Relaxed surfaces of Gd2Ni2AlC (Immm)

Miller indices refer to the conventional cell with roughly a = 4.0 Å, b = 6.2 Å, c = 8.5 Å. A slab's termination, or an adsorbate's site, needn't be the most stable one. Unless it was free, the lattice is the bulk crystal's, which may come from another functional.

A (001) slab (2 Al, 2 C, 4 Gd and 4 Ni atoms, net moment 28.6 μB), relaxed in RPBE:
12
Lattice="4.0149 0 0 0 6.2732 0 0 0 23.2059" pbc="T T F"
Gd 0 0 7.929
C 2.007 0 9.34
Ni 2.007 1.839 9.417
Al 0 3.137 9.423
Ni 2.007 4.434 9.417
Gd 0 0 11.156
Gd 2.007 3.137 12.05
Al 2.007 0 13.783
Ni 0 1.297 13.789
Ni 0 4.976 13.789
C 0 3.137 13.866
Gd 2.007 3.137 15.277

A (001) slab with C added as an adsorbate (4 Al, 5 C, 8 Gd and 8 Ni atoms, net moment 57.8 μB), relaxed in RPBE with the first 12 atoms held:
25
Lattice="4.0149 6.2732 0 -4.0149 6.2732 0 0 0 23.2059" pbc="T T F"
Gd 0 0 6.679
Gd 0 6.273 6.679
C -2.007 6.273 8.09
C 2.007 6.273 8.09
Al 0 3.137 8.173
Ni -2.007 4.434 8.167
Ni 2.007 4.434 8.167
Ni -2.007 8.113 8.167
Ni 2.007 8.113 8.167
Al 0 9.41 8.173
Gd 0 0 9.906
Gd 0 6.273 9.906
Gd -1.949 3.135 10.862
Gd 1.949 3.135 10.862
Ni 0 5.032 12.444
Ni 0 7.634 12.525
C 0 9.466 12.468
Ni 0 11.307 12.489
Al -1.992 6.32 12.57
Al 1.992 6.32 12.57
Ni 0 1.292 12.667
C 0 3.241 12.919
C 0 2.636 14.175
Gd -1.794 9.546 14.202
Gd 1.794 9.546 14.202
